Relaxed structures: F-43m InAs(110) on F-43m BN(110)

1 cell of InAs(110) on 3 of BN(110), with [1-10] along [1-1-2]; the film is strained by +2.7% and +2.7% in the plane and −1.8% along its normal. The learned potential PET-MAD placed the film on the substrate, for up to three pairs of terminations. DFT then relaxed up to 6 Å on each side of the interface, with the rest of the substrate held and the rest of the film rigid, and the same atoms of each slab alone.

The interface (11 As, 33 B, 11 In and 33 N atoms), relaxed in r2SCAN+rVV10:
88
Lattice="2.5531 3.6106 0 -5.1061 3.6106 0 0 0 50.4" pbc="T T F"
N -3.83 2.765 7.17
N -1.277 2.765 7.17
N 1.276 2.765 7.17
B -2.554 3.421 7.39
B 0 3.421 7.39
B -2.554 7.031 7.39
N 0 0.923 8.411
B -1.277 1.801 8.393
N -2.553 4.534 8.411
N 0 4.534 8.411
B -3.83 5.412 8.393
B -1.277 5.412 8.393
N -1.277 2.706 9.718
N 1.276 2.706 9.718
B -2.553 3.607 9.734
B 0 3.607 9.734
N -1.277 6.317 9.718
B -2.553 7.217 9.734
N 0 0.903 10.987
B -1.276 1.805 10.987
B 1.277 1.805 10.987
N -2.553 4.513 10.987
N 0 4.513 10.987
B -1.276 5.416 10.987
B 0 0 12.263
N -3.83 2.708 12.263
N -1.276 2.708 12.263
N 1.276 2.708 12.263
B -2.553 3.611 12.263
B 0 3.611 12.263
N 0 0.903 13.54
B -1.276 1.805 13.54
B 1.277 1.805 13.54
N -2.553 4.513 13.54
N 0 4.513 13.54
B -1.276 5.416 13.54
B 0 0 14.816
N -3.83 2.708 14.816
N -1.276 2.708 14.816
N 1.276 2.708 14.816
B -2.553 3.611 14.816
B 0 3.611 14.816
N 0 0.903 16.093
B -1.276 1.805 16.093
B 1.277 1.805 16.093
N -2.553 4.513 16.093
N 0 4.513 16.093
B -1.276 5.416 16.093
B 0.003 3.6 17.348
B 0 0 17.372
N -1.277 2.703 17.363
N 1.279 2.708 17.362
B -2.557 3.598 17.352
N -1.28 6.311 17.365
N 0.009 0.925 18.664
B -1.269 1.789 18.684
B 1.274 1.817 18.69
N -2.565 4.519 18.673
N 0 4.527 18.657
B -1.286 5.398 18.675
B -2.552 3.398 19.695
B 0.004 3.428 19.689
N -1.277 2.766 19.916
N 1.274 2.784 19.899
N -1.277 6.313 19.905
B -2.55 7.176 19.881
As 0.385 0.789 21.927
In -2.282 5.453 22.221
In -0.906 1.674 24.014
As -0.81 4.312 24.049
As 0.454 0.752 26.107
In -2.14 5.297 26.137
In -0.848 1.67 28.229
As -0.815 4.353 28.228
As 0.461 0.743 30.341
In -2.125 5.28 30.341
In -0.848 1.67 32.453
As -0.815 4.353 32.453
As 0.461 0.743 34.566
In -2.125 5.28 34.566
In -0.848 1.67 36.678
As -0.815 4.353 36.678
As 0.438 0.758 38.808
In -2.137 5.287 38.76
As -0.805 4.337 40.884
In -0.847 1.661 40.976
In -2.489 5.52 42.505
As 0.312 0.831 43.22

The strained slab of F-43m InAs(110) alone (11 As and 11 In atoms), relaxed in r2SCAN+rVV10:
22
Lattice="2.5531 3.6106 0 -5.1061 3.6106 0 0 0 34.56" pbc="T T F"
As 0.342 0.801 6.513
In -2.459 5.489 7.234
In -0.822 1.629 8.757
As -0.778 4.305 8.855
As 0.464 0.722 10.925
In -2.115 5.253 10.976
In -0.824 1.633 13.055
As -0.791 4.316 13.054
As 0.486 0.706 15.167
In -2.1 5.243 15.167
In -0.824 1.633 17.28
As -0.791 4.316 17.279
As 0.486 0.706 19.392
In -2.1 5.243 19.392
In -0.824 1.633 21.504
As -0.791 4.316 21.504
As 0.462 0.72 23.634
In -2.113 5.25 23.586
As -0.78 4.299 25.711
In -0.822 1.623 25.802
In -2.464 5.482 27.331
As 0.336 0.794 28.047
